Relaxed structures: I-42m Cu2CdSnTe4(101) on Pnma CsPbBr3(010)

3 cells of Cu2CdSnTe4(101) on 2 of CsPbBr3(010), with [11-1] along [001]; the film is strained by +4.8% and −0.9% in the plane and −1.5% along its normal. The learned potential PET-MAD placed the film on the substrate, for up to three pairs of terminations. DFT then relaxed up to 6 Å on each side of the interface, with the rest of the substrate held and the rest of the film rigid, and the same atoms of each slab alone.

The interface (48 Br, 12 Cd, 16 Cs, 24 Cu, 16 Pb, 12 Sn and 48 Te atoms), relaxed in r2SCAN+rVV10:
176
Lattice="7.9385 0 0 0 16.858 0 0 0 57.6" pbc="T T F"
Br 0.334 0.029 7
Br 3.622 4.257 7.005
Br 0.334 8.458 7
Br 3.622 12.686 7.005
Cs 7.91 3.66 7.287
Cs 4.011 7.874 7.287
Cs 7.91 12.089 7.287
Cs 4.011 16.303 7.287
Br 5.485 1.664 9.606
Br 6.424 5.88 9.609
Br 5.485 10.093 9.606
Br 6.424 14.309 9.609
Pb 3.96 4.213 9.928
Pb 0.011 8.424 9.924
Pb 3.96 12.642 9.928
Pb 0.011 16.853 9.924
Br 1.503 2.573 10.397
Br 2.468 6.785 10.396
Br 1.503 11.002 10.397
Br 2.468 15.214 10.396
Cs 3.791 0.582 12.959
Br 4.482 4.184 12.959
Cs 0.179 4.796 12.959
Br 7.426 8.398 12.959
Cs 3.791 9.011 12.959
Br 4.482 12.613 12.959
Cs 0.179 13.225 12.959
Br 7.426 16.827 12.959
Br 1.507 2.561 15.49
Br 2.463 6.776 15.49
Br 1.507 10.99 15.49
Br 2.463 15.204 15.49
Pb 0 0 15.898
Pb 3.969 4.215 15.898
Pb 0 8.429 15.898
Pb 3.969 12.643 15.898
Br 5.476 1.653 16.306
Br 6.432 5.868 16.306
Br 5.476 10.083 16.306
Br 6.432 14.297 16.306
Br 0.513 0.031 18.837
Cs 7.76 3.633 18.837
Br 3.457 4.245 18.837
Cs 4.148 7.847 18.837
Br 0.513 8.46 18.837
Cs 7.76 12.062 18.837
Br 3.457 12.674 18.837
Cs 4.148 16.276 18.837
Br 5.476 1.653 21.368
Br 6.432 5.868 21.368
Br 5.476 10.083 21.368
Br 6.432 14.297 21.368
Pb 0 0 21.776
Pb 3.969 4.215 21.776
Pb 0 8.429 21.776
Pb 3.969 12.643 21.776
Br 1.507 2.561 22.185
Br 2.463 6.776 22.185
Br 1.507 10.99 22.185
Br 2.463 15.204 22.185
Cs 4.198 8.511 24.643
Cs 0.134 13.351 24.591
Br 7.522 0.182 24.742
Cs 3.77 0.45 24.747
Br 7.609 7.993 24.657
Br 4.457 13.399 24.762
Br 4.444 4.292 24.888
Cs 0.163 4.426 24.859
Br 2.099 10.8 26.144
Br 6.392 11.043 26.906
Br 2.226 6.539 27.02
Br 2.092 15.055 27.151
Pb 3.999 12.622 27.521
Br 1.819 2.576 27.627
Pb 0.45 8.85 27.551
Br 5.393 1.71 27.685
Pb 7.831 0.062 27.804
Pb 4.086 4.376 27.825
Br 5.936 14.811 28.463
Br 5.511 7.955 28.691
Te 7.252 4.393 29.726
Sn 0.36 12.354 29.827
Te 2.007 9.991 29.977
Sn 3.268 0.456 30.12
Sn 5.709 6.358 30.73
Te 5.691 11.39 30.739
Te 3.349 14.329 30.675
Te 0.477 0.628 30.947
Te 2.952 5.928 30.924
Cu 7.039 2.731 31.651
Cu 1.817 8.127 31.707
Cu 5.31 13.469 32.018
Te 4.684 1.861 32.34
Te 1.519 13.131 32.479
Te 7.356 7.632 32.583
Cd 3.188 4.132 33.096
Cd 5.807 9.952 33.102
Cd 0.504 15.703 33.061
Te 0.385 3.766 33.68
Te 3.04 9.357 33.652
Te 5.749 15.138 33.814
Cu 4.479 0.449 34.458
Cu 7.205 5.93 34.491
Cu 1.94 11.518 34.505
Te 4.769 5.343 35.224
Te 7.415 10.962 35.224
Te 2.123 16.581 35.224
Sn 0.583 2.004 35.843
Sn 3.229 7.624 35.843
Sn 5.875 13.243 35.843
Te 5.762 1.558 36.406
Te 0.469 7.178 36.406
Te 3.115 12.797 36.406
Cu 4.534 3.699 37.199
Cu 7.18 9.318 37.199
Cu 1.888 14.937 37.199
Te 2.108 3.078 37.947
Te 4.754 8.697 37.947
Te 7.4 14.316 37.947
Cd 0.547 5.37 38.582
Cd 3.193 10.989 38.582
Cd 5.839 16.608 38.582
Te 5.706 4.916 39.153
Te 0.413 10.535 39.153
Te 3.059 16.154 39.153
Cu 1.882 1.46 39.942
Cu 4.528 7.079 39.942
Cu 7.174 12.698 39.942
Te 7.389 0.859 40.688
Te 2.096 6.478 40.688
Te 4.742 12.097 40.688
Sn 5.849 3.139 41.308
Sn 0.557 8.759 41.308
Sn 3.203 14.378 41.308
Te 3.089 2.693 41.871
Te 5.735 8.313 41.871
Te 0.443 13.932 41.871
Cu 1.862 4.834 42.664
Cu 4.508 10.453 42.664
Cu 7.154 16.072 42.664
Te 7.374 4.213 43.412
Te 2.082 9.832 43.412
Te 4.728 15.451 43.412
Cd 3.167 0.886 44.047
Cd 5.813 6.505 44.047
Cd 0.52 12.124 44.047
Te 0.387 0.432 44.618
Te 3.033 6.051 44.618
Te 5.679 11.67 44.618
Cu 7.148 2.595 45.407
Cu 1.855 8.214 45.407
Cu 4.502 13.834 45.407
Te 4.746 1.987 46.124
Te 7.392 7.606 46.124
Te 2.1 13.226 46.124
Sn 3.212 4.24 46.763
Sn 5.858 9.859 46.763
Sn 0.566 15.479 46.763
Te 0.435 3.834 47.359
Te 3.082 9.454 47.359
Te 5.728 15.073 47.359
Cu 4.707 0.512 48.243
Cu 7.353 6.132 48.243
Cu 2.061 11.751 48.243
Te 4.783 5.476 48.745
Te 7.43 11.096 48.745
Te 2.137 16.715 48.745
Cd 7.835 1.669 49.104
Cd 2.543 7.288 49.104
Cd 5.189 12.907 49.104
Cu 5.005 3.214 49.684
Cu 7.651 8.833 49.684
Cu 2.359 14.453 49.684
Te 5.624 1.05 50.577
Te 0.331 6.669 50.577
Te 2.978 12.288 50.577

The strained slab of I-42m Cu2CdSnTe4(101) alone (12 Cd, 24 Cu, 12 Sn and 48 Te atoms), relaxed in r2SCAN+rVV10:
96
Lattice="7.9385 0 0 0 16.858 0 0 0 34.56" pbc="T T F"
Te 7.405 4.223 6.89
Te 2.114 9.844 6.891
Te 4.759 15.462 6.89
Te 0.469 0.381 7.915
Te 3.114 6 7.915
Te 5.761 11.619 7.915
Sn 3.243 0.438 8.034
Sn 5.889 6.058 8.033
Sn 0.597 11.677 8.034
Cu 7.291 2.512 8.834
Cu 1.998 8.131 8.834
Cu 4.646 13.75 8.834
Te 4.807 2.04 9.641
Te 7.453 7.659 9.641
Te 2.161 13.279 9.641
Cd 3.174 4.326 10.222
Cd 5.82 9.945 10.223
Cd 0.527 15.564 10.223
Te 0.435 3.775 10.816
Te 3.08 9.394 10.816
Te 5.727 15.014 10.816
Cu 4.576 0.348 11.59
Cu 7.223 5.967 11.591
Cu 1.93 11.587 11.59
Te 4.797 5.343 12.353
Te 7.443 10.963 12.353
Te 2.151 16.582 12.353
Sn 0.611 2.005 12.973
Sn 3.257 7.624 12.973
Sn 5.903 13.243 12.973
Te 5.79 1.559 13.535
Te 0.497 7.178 13.535
Te 3.143 12.797 13.535
Cu 4.562 3.699 14.328
Cu 7.208 9.318 14.328
Cu 1.916 14.938 14.328
Te 2.136 3.078 15.076
Te 4.782 8.698 15.076
Te 7.428 14.317 15.076
Cd 0.575 5.37 15.712
Cd 3.221 10.99 15.712
Cd 5.867 16.609 15.712
Te 5.734 4.916 16.282
Te 0.441 10.536 16.282
Te 3.087 16.155 16.282
Cu 1.91 1.46 17.072
Cu 4.556 7.08 17.072
Cu 7.202 12.699 17.072
Te 7.417 0.859 17.818
Te 2.124 6.478 17.818
Te 4.771 12.098 17.818
Sn 5.877 3.14 18.438
Sn 0.585 8.759 18.438
Sn 3.231 14.378 18.438
Te 3.117 2.694 19
Te 5.763 8.313 19
Te 0.471 13.932 19
Cu 1.89 4.834 19.793
Cu 4.536 10.453 19.793
Cu 7.182 16.073 19.793
Te 7.402 4.213 20.541
Te 2.11 9.833 20.541
Te 4.756 15.452 20.541
Cd 3.195 0.886 21.177
Cd 5.841 6.505 21.177
Cd 0.548 12.125 21.177
Te 0.415 0.432 21.747
Te 3.061 6.051 21.747
Te 5.707 11.671 21.747
Cu 7.176 2.595 22.537
Cu 1.883 8.215 22.537
Cu 4.529 13.834 22.537
Te 4.774 1.987 23.254
Te 7.42 7.607 23.254
Te 2.128 13.226 23.254
Sn 3.24 4.24 23.893
Sn 5.886 9.86 23.893
Sn 0.594 15.479 23.893
Te 0.463 3.835 24.488
Te 3.11 9.454 24.488
Te 5.756 15.073 24.488
Cu 4.735 0.513 25.372
Cu 7.381 6.132 25.372
Cu 2.089 11.751 25.372
Te 4.811 5.477 25.875
Te 7.458 11.096 25.875
Te 2.165 16.715 25.875
Cd 7.863 1.669 26.233
Cd 2.571 7.288 26.233
Cd 5.217 12.908 26.233
Cu 5.033 3.214 26.813
Cu 7.679 8.834 26.813
Cu 2.387 14.453 26.813
Te 5.652 1.05 27.706
Te 0.359 6.67 27.706
Te 3.006 12.289 27.706

The strained slab of I-42m Cu2CdSnTe4(101) alone (12 Cd, 24 Cu, 12 Sn and 48 Te atoms), relaxed in r2SCAN+rVV10:
96
Lattice="7.9385 0 0 0 16.858 0 0 0 34.56" pbc="T T F"
Te 0.898 1.051 6.909
Te 3.543 6.67 6.909
Te 6.191 12.29 6.91
Cu 2.958 2.031 7.73
Cu 5.603 7.65 7.731
Cu 0.312 13.271 7.73
Cd 7.71 3 8.413
Cd 2.416 8.619 8.413
Cd 5.064 14.239 8.413
Te 4.817 3.296 8.706
Te 7.462 8.915 8.706
Te 2.172 14.535 8.706
Cu 3.578 5.589 9.238
Cu 6.224 11.207 9.239
Cu 0.933 16.827 9.238
Te 1.159 4.795 10.102
Te 3.805 10.415 10.102
Te 6.452 16.034 10.102
Sn 4.857 1.412 10.785
Sn 7.503 7.031 10.785
Sn 2.21 12.65 10.785
Te 2.096 0.964 11.314
Te 4.742 6.583 11.314
Te 7.388 12.203 11.314
Cu 0.938 3.115 12.096
Cu 3.584 8.734 12.096
Cu 6.23 14.354 12.096
Te 6.45 2.494 12.844
Te 1.158 8.114 12.844
Te 3.804 13.733 12.844
Cd 4.889 4.786 13.479
Cd 7.535 10.406 13.479
Cd 2.243 16.025 13.479
Te 2.11 4.332 14.05
Te 4.756 9.952 14.05
Te 7.402 15.571 14.05
Cu 6.224 0.876 14.839
Cu 0.932 6.496 14.839
Cu 3.578 12.115 14.839
Te 3.792 0.275 15.585
Te 6.439 5.894 15.585
Te 1.146 11.514 15.585
Sn 2.253 2.556 16.205
Sn 4.899 8.175 16.205
Sn 7.545 13.794 16.205
Te 7.431 2.11 16.768
Te 2.139 7.729 16.768
Te 4.785 13.348 16.768
Cu 6.204 4.25 17.561
Cu 0.912 9.869 17.561
Cu 3.558 15.489 17.561
Te 3.778 3.629 18.309
Te 6.424 9.249 18.309
Te 1.132 14.868 18.309
Cd 7.509 0.302 18.944
Cd 2.217 5.921 18.944
Cd 4.863 11.541 18.944
Te 7.375 5.467 19.515
Te 2.083 11.087 19.515
Te 4.729 16.706 19.515
Cu 3.551 2.011 20.304
Cu 6.198 7.631 20.304
Cu 0.905 13.25 20.304
Te 1.12 1.41 21.05
Te 3.766 7.029 21.05
Te 6.412 12.649 21.05
Sn 7.519 3.691 21.67
Sn 2.227 9.31 21.67
Sn 4.873 14.93 21.67
Te 4.759 3.245 22.233
Te 7.405 8.864 22.233
Te 2.113 14.483 22.233
Cu 3.558 5.393 23.047
Cu 6.204 11.012 23.047
Cu 0.912 16.631 23.047
Te 1.127 4.729 23.77
Te 3.773 10.348 23.77
Te 6.419 15.968 23.77
Cd 4.969 1.443 24.443
Cd 7.615 7.062 24.443
Cd 2.323 12.681 24.443
Te 2.15 1.072 24.937
Te 4.796 6.691 24.937
Te 7.442 12.311 24.937
Cu 0.789 3.159 25.799
Cu 3.435 8.778 25.799
Cu 6.081 14.398 25.799
Sn 4.549 4.476 26.539
Sn 7.195 10.095 26.539
Sn 1.903 15.715 26.539
Te 6.399 2.441 26.731
Te 1.107 8.061 26.731
Te 3.753 13.68 26.731
Te 2.134 4.408 27.653
Te 4.78 10.027 27.653
Te 7.426 15.646 27.653

The interface (48 Br, 12 Cd, 16 Cs, 24 Cu, 16 Pb, 12 Sn and 48 Te atoms), relaxed in r2SCAN+rVV10:
176
Lattice="7.9385 0 0 0 16.858 0 0 0 57.6" pbc="T T F"
Br 1.505 2.503 6.931
Br 2.477 6.724 6.931
Br 1.505 10.932 6.931
Br 2.477 15.153 6.931
Pb 3.928 4.142 7.153
Pb 0.044 8.354 7.153
Pb 3.928 12.571 7.153
Pb 0.044 16.783 7.153
Br 5.606 1.722 7.712
Br 6.309 5.936 7.719
Br 5.606 10.151 7.712
Br 6.309 14.365 7.719
Br 0.515 0.004 9.979
Cs 7.768 3.653 10.03
Br 3.457 4.221 9.983
Cs 4.153 7.87 10.029
Br 0.515 8.433 9.979
Cs 7.768 12.082 10.03
Br 3.457 12.65 9.983
Cs 4.153 16.299 10.029
Br 5.476 1.653 12.576
Br 6.432 5.868 12.576
Br 5.476 10.083 12.576
Br 6.432 14.297 12.576
Pb 0 0 12.984
Pb 3.969 4.215 12.984
Pb 0 8.429 12.984
Pb 3.969 12.643 12.984
Br 1.507 2.561 13.392
Br 2.463 6.776 13.392
Br 1.507 10.99 13.392
Br 2.463 15.204 13.392
Cs 3.791 0.582 15.923
Br 4.482 4.184 15.923
Cs 0.179 4.796 15.923
Br 7.426 8.398 15.923
Cs 3.791 9.011 15.923
Br 4.482 12.613 15.923
Cs 0.179 13.225 15.923
Br 7.426 16.827 15.923
Br 1.507 2.561 18.454
Br 2.463 6.776 18.454
Br 1.507 10.99 18.454
Br 2.463 15.204 18.454
Pb 0 0 18.863
Pb 3.969 4.215 18.863
Pb 0 8.429 18.863
Pb 3.969 12.643 18.863
Br 5.476 1.653 19.271
Br 6.432 5.868 19.271
Br 5.476 10.083 19.271
Br 6.432 14.297 19.271
Br 0.513 0.031 21.802
Cs 7.76 3.633 21.802
Br 3.457 4.245 21.802
Cs 4.148 7.847 21.802
Br 0.513 8.46 21.802
Cs 7.76 12.062 21.802
Br 3.457 12.674 21.802
Cs 4.148 16.276 21.802
Br 6.403 5.948 24.219
Br 5.458 10.034 24.336
Br 5.654 1.736 24.364
Br 6.362 14.251 24.383
Br 1.719 2.398 24.667
Pb 7.914 8.401 24.735
Pb 4.019 4.222 24.767
Pb 3.962 12.602 24.807
Pb 0.074 16.846 24.788
Br 2.319 6.663 24.914
Br 2.521 15.118 25.075
Br 1.45 10.983 25.175
Cs 7.861 4.116 27.235
Cs 3.922 0.627 27.438
Cs 3.676 8.743 27.395
Br 0.274 0.471 27.592
Br 4.276 4.249 27.61
Cs 0.102 13.454 27.594
Br 7.179 7.532 27.972
Br 4.394 12.464 28.147
Te 1.17 10.472 29.881
Te 6.16 15.858 29.97
Te 2.276 5.375 30.21
Sn 1.894 2.545 30.333
Sn 7.402 8.493 30.527
Sn 4.534 13.843 30.66
Te 7.06 2.862 30.934
Te 1.802 14.328 30.939
Te 4.653 8.726 30.967
Cu 5.849 0.767 31.801
Cu 0.708 12.151 31.762
Cu 3.603 6.628 31.968
Te 3.465 1.502 32.523
Te 0.933 6.948 32.469
Te 6.2 12.605 32.559
Cd 7.316 4.543 33.11
Cd 2.001 16.053 33.207
Cd 4.638 10.384 33.254
Te 1.869 10.867 33.714
Te 7.146 16.465 33.749
Te 4.586 5.173 33.791
Cu 6.047 14.277 34.54
Cu 3.376 3.032 34.568
Cu 0.779 8.71 34.596
Te 0.964 3.635 35.284
Te 6.256 9.254 35.284
Te 3.61 14.873 35.284
Sn 7.362 1.354 35.904
Sn 4.716 6.973 35.904
Sn 2.07 12.592 35.904
Te 4.603 1.8 36.467
Te 1.956 7.419 36.467
Te 7.249 13.039 36.467
Cu 0.729 5.279 37.26
Cu 6.021 10.898 37.26
Cu 3.375 16.518 37.26
Te 0.949 0.28 38.008
Te 6.241 5.9 38.008
Te 3.595 11.519 38.008
Cd 4.68 3.608 38.643
Cd 2.034 9.227 38.643
Cd 7.326 14.846 38.643
Te 1.9 4.062 39.214
Te 7.193 9.681 39.214
Te 4.546 15.3 39.214
Cu 0.723 1.898 40.003
Cu 6.015 7.518 40.003
Cu 3.369 13.137 40.003
Te 6.229 2.499 40.749
Te 3.583 8.119 40.749
Te 0.937 13.738 40.749
Sn 4.69 0.219 41.369
Sn 2.044 5.838 41.369
Sn 7.336 11.457 41.369
Te 1.93 0.665 41.932
Te 7.222 6.284 41.932
Te 4.576 11.903 41.932
Cu 5.995 4.144 42.725
Cu 3.349 9.763 42.725
Cu 0.703 15.383 42.725
Te 3.569 4.765 43.473
Te 0.922 10.384 43.473
Te 6.215 16.003 43.473
Cd 2.007 2.473 44.108
Cd 7.3 8.092 44.108
Cd 4.654 13.711 44.108
Te 7.166 2.927 44.679
Te 4.52 8.546 44.679
Te 1.874 14.165 44.679
Cu 5.989 0.763 45.468
Cu 3.342 6.383 45.468
Cu 0.696 12.002 45.468
Te 3.587 1.371 46.185
Te 0.941 6.991 46.185
Te 6.233 12.61 46.185
Sn 7.345 4.737 46.824
Sn 4.699 10.357 46.824
Sn 2.053 15.976 46.824
Te 4.569 5.143 47.419
Te 1.922 10.763 47.419
Te 7.215 16.382 47.419
Cu 3.548 2.846 48.303
Cu 0.902 8.465 48.303
Cu 6.194 14.084 48.303
Te 0.978 3.501 48.806
Te 6.27 9.12 48.806
Te 3.624 14.74 48.806
Cd 6.676 1.69 49.164
Cd 4.03 7.309 49.164
Cd 1.383 12.928 49.164
Cu 3.846 0.144 49.745
Cu 1.2 5.764 49.745
Cu 6.492 11.383 49.745
Te 4.465 2.308 50.638
Te 1.818 7.928 50.638
Te 7.111 13.547 50.638
